Relaxed point defects in AlNMg2O2 (I4/mmm)

Each is one defect in a periodic cell, named by the atoms that it adds and removes. Nearby atoms may have rearranged, and its site needn't be the most stable one. Unless it was free, the lattice is the bulk crystal's, which may come from another functional.

One interstitial Na atom (Al13Mg26N13NaO26, charge +1), loosely relaxed in r2SCAN:
79
Lattice="-7.2671 1.4534 -6.321 -1.4534 -7.2671 -6.321 -7.2671 1.4534 6.321" pbc="T T T"
Mg -8.725 -2.919 -8.465
Mg -5.813 -5.813 -8.444
O -10.189 -4.378 -8.408
O -7.259 -4.376 -8.421
Al -10.203 -4.381 -6.419
Al -7.245 -4.381 -6.428
N -8.721 -2.933 -6.443
Al -10.192 -1.454 -6.396
Al -7.251 -1.453 -6.397
N -8.721 0.025 -6.442
N -8.699 -5.798 -6.3
N -5.815 -5.813 -6.323
N -2.928 -5.827 -6.298
Al -13.08 -4.363 -6.323
N -11.638 -2.918 -6.346
N -5.798 -2.926 -6.345
Al -4.384 -4.382 -6.216
Mg -8.717 -3.105 -4.52
O -10.195 -1.455 -4.453
Mg -8.724 0.198 -4.518
O -7.247 -1.451 -4.449
Mg -5.814 -5.813 -4.202
Mg -2.915 -5.809 -4.205
O -13.08 -4.36 -4.238
O -10.164 -4.361 -4.201
O -7.265 -4.36 -4.202
O -4.376 -4.368 -4.223
O -1.454 -4.373 -4.217
Mg -14.533 -2.932 -4.217
Mg -11.611 -2.919 -4.242
Mg -5.834 -2.904 -4.239
Mg -2.919 -2.902 -4.179
O -13.064 -1.469 -4.237
O -4.378 -1.438 -4.237
Mg -11.608 -0.004 -4.241
Mg -5.829 0.014 -4.241
O -10.177 1.453 -4.204
O -7.276 1.454 -4.203
Na -8.724 -1.456 -3.162
O -8.705 -5.796 -2.087
O -5.814 -5.814 -2.087
Mg -4.385 -4.361 -2.107
Mg -10.171 -4.34 -2.083
Mg -7.254 -4.345 -2.082
O -11.627 -2.908 -2.122
O -5.814 -2.897 -2.121
O -2.919 -2.906 -2.107
Mg -13.086 -1.462 -2.118
Mg -4.356 -1.445 -2.119
Mg -1.449 -1.441 -2.144
O -14.522 -0.001 -2.107
O -11.628 -0.01 -2.123
O -5.814 0.003 -2.121
O -2.914 0.016 -2.101
Mg -10.188 1.437 -2.083
Mg -7.27 1.434 -2.085
Mg -13.055 1.454 -2.107
O -8.718 -2.928 -1.872
O -8.722 0.02 -1.875
Mg -10.373 -1.457 -1.804
Mg -7.07 -1.449 -1.807
Al -8.693 -5.792 -0.099
Al -2.928 0.024 -0.107
N -7.256 -4.371 0.021
N -4.374 -1.432 -0.026
N -13.073 1.463 -0.023
N -10.182 1.462 0.02
Al -8.72 -2.924 0.073
Al -5.791 -2.935 0.094
N -10.2 -1.453 0.12
N -7.241 -1.454 0.118
Al -11.649 0.031 0.096
Al -8.719 0.016 0.072
Al -5.792 0.021 0.103
Mg -7.254 -1.458 2.14
O -8.72 0.012 2.104
O -5.798 0.008 2.098
Mg -7.259 1.449 2.115
Mg -10.174 1.479 2.103

One interstitial Na atom (Al13Mg26N13NaO26, charge -1), loosely relaxed in r2SCAN:
79
Lattice="-7.2671 1.4534 -6.321 -1.4534 -7.2671 -6.321 -7.2671 1.4534 6.321" pbc="T T T"
O -8.668 -5.733 -10.405
Mg -8.689 -5.777 -8.378
Mg -5.792 -5.822 -8.43
O -7.206 -4.369 -8.404
O -10.174 -4.349 -8.388
Mg -8.752 -2.864 -8.255
Al -7.151 -4.473 -6.365
N -11.786 -2.934 -6.392
Al -7.037 -1.453 -6.433
N -5.799 -5.859 -6.328
N -2.906 -5.717 -6.318
Al -13.047 -4.394 -6.299
Al -10.069 -4.36 -6.308
Al -4.341 -4.364 -6.32
N -5.714 -2.896 -6.331
N -8.445 -3.236 -6.219
N -8.461 0.309 -6.225
Na -9.129 -1.466 -5.47
O -4.386 -4.404 -4.32
Mg -2.917 -2.895 -4.294
O -4.39 -1.394 -4.321
Mg -5.841 0.049 -4.262
Mg -5.815 -5.87 -4.247
Mg -2.868 -5.782 -4.224
O -10.163 -4.369 -4.211
O -13.051 -4.348 -4.24
O -1.453 -4.336 -4.194
Mg -14.531 -2.886 -4.17
Mg -11.59 -2.878 -4.249
Mg -5.822 -2.918 -4.249
O -13.094 -1.453 -4.235
O -7.286 -1.448 -4.203
Mg -11.593 -0.041 -4.244
O -10.166 1.457 -4.215
O -7.195 -4.446 -4.102
Mg -8.628 -3.083 -4.089
Mg -8.642 0.166 -4.089
O -10.246 -1.455 -3.895
O -3.271 -2.896 -2.439
Mg -4.469 -4.467 -2.261
Mg -4.48 -1.347 -2.265
O -5.817 -5.864 -2.115
O -8.699 -5.798 -2.104
Mg -10.18 -4.364 -2.08
Mg -7.245 -4.383 -2.075
O -5.882 -2.903 -2.117
Mg -13.032 -1.472 -2.105
Mg -7.289 -1.449 -2.093
O -14.497 -0.002 -2.053
O -5.844 0.027 -2.142
O -2.909 -0.006 -2.09
Mg -10.164 1.445 -2.061
Mg -13.057 1.46 -2.119
O -11.631 -2.933 -2.038
O -8.71 -2.928 -2.039
Mg -10.175 -1.452 -2.017
O -11.619 0.02 -2.035
O -8.698 0.025 -2.038
Mg -1.493 -1.495 -1.95
Al -3.472 -2.909 -0.632
Al -8.645 -5.699 -0.058
N -4.505 -1.417 -0.075
N -7.297 -4.354 0.025
Al -8.749 -2.882 0
Al -5.958 -2.914 0.036
N -7.307 -1.491 0.014
N -10.14 -1.413 0.008
Al -11.567 0.021 0.002
Al -8.692 0.004 0.005
Al -5.844 -0.027 0.004
Al -2.818 -0.011 0.006
N -7.241 1.344 0.02
N -12.989 1.472 -0.021
N -10.108 1.475 0.017
Mg -7.291 -1.456 2.129
O -5.803 -0.051 2.1
O -8.713 -0.005 2.127
Mg -7.247 1.413 2.119
Mg -10.141 1.454 2.097

One interstitial Na atom (Al13Mg26N13NaO26, atomic moments summing to 0.6 μB), loosely relaxed in r2SCAN:
79
Lattice="-7.2671 1.4534 -6.321 -1.4534 -7.2671 -6.321 -7.2671 1.4534 6.321" pbc="T T T"
O -8.684 -5.759 -10.478
Mg -8.69 -5.787 -8.391
Mg -5.796 -5.816 -8.428
O -10.177 -4.359 -8.411
O -7.212 -4.376 -8.437
Mg -8.711 -2.921 -8.368
Al -10.801 -1.452 -6.794
Al -7.047 -1.454 -6.468
N -11.768 -2.96 -6.394
N -5.805 -5.833 -6.323
N -2.909 -5.736 -6.311
Al -13.063 -4.399 -6.299
Al -10.085 -4.381 -6.322
Al -7.188 -4.431 -6.349
Al -4.349 -4.36 -6.322
N -8.522 -3.171 -6.332
N -5.741 -2.898 -6.331
N -8.534 0.254 -6.335
Na -9.074 -1.461 -5.395
O -13.056 -4.355 -4.251
O -4.367 -4.369 -4.265
O -13.096 -1.456 -4.255
O -4.367 -1.429 -4.267
Mg -5.809 -5.854 -4.243
Mg -2.882 -5.785 -4.228
O -10.158 -4.366 -4.227
O -7.21 -4.419 -4.166
O -1.451 -4.345 -4.198
Mg -14.527 -2.906 -4.191
Mg -11.589 -2.882 -4.238
Mg -5.821 -2.91 -4.247
Mg -2.908 -2.898 -4.237
O -7.284 -1.452 -4.192
Mg -11.594 -0.035 -4.235
Mg -5.83 0.026 -4.249
O -10.165 1.459 -4.228
Mg -8.65 -3.078 -4.074
Mg -8.661 0.163 -4.073
O -10.251 -1.453 -3.868
Mg -4.438 -4.456 -2.226
O -3.032 -2.903 -2.221
Mg -4.446 -1.357 -2.229
O -5.819 -5.852 -2.117
O -8.691 -5.79 -2.127
Mg -10.18 -4.361 -2.08
Mg -7.24 -4.384 -2.081
O -5.831 -2.906 -2.116
Mg -13.031 -1.477 -2.119
Mg -7.28 -1.449 -2.087
Mg -1.45 -1.435 -2.053
O -14.514 -0.002 -2.071
O -5.839 0.024 -2.135
O -2.912 -0.001 -2.102
Mg -10.174 1.446 -2.066
Mg -13.055 1.464 -2.126
O -11.63 -2.932 -2.03
O -8.7 -2.931 -2.034
Mg -10.175 -1.452 -2.002
O -11.631 0.019 -2.027
O -8.699 0.028 -2.033
N -4.494 -1.393 -0.076
Al -8.677 -5.733 -0.037
N -7.299 -4.367 0.017
Al -8.759 -2.89 0
Al -5.993 -2.917 0.049
N -7.306 -1.483 0.014
N -10.152 -1.423 0.029
Al -11.57 0.011 0.002
Al -8.699 0.003 -0.001
Al -5.836 -0.007 0.005
Al -2.836 0.014 -0.006
N -7.242 1.367 0.015
N -13.013 1.461 -0.013
N -10.125 1.464 0.014
Mg -7.28 -1.452 2.119
O -8.714 -0.004 2.124
O -5.801 -0.039 2.089
Mg -7.248 1.418 2.105
Mg -10.146 1.464 2.092
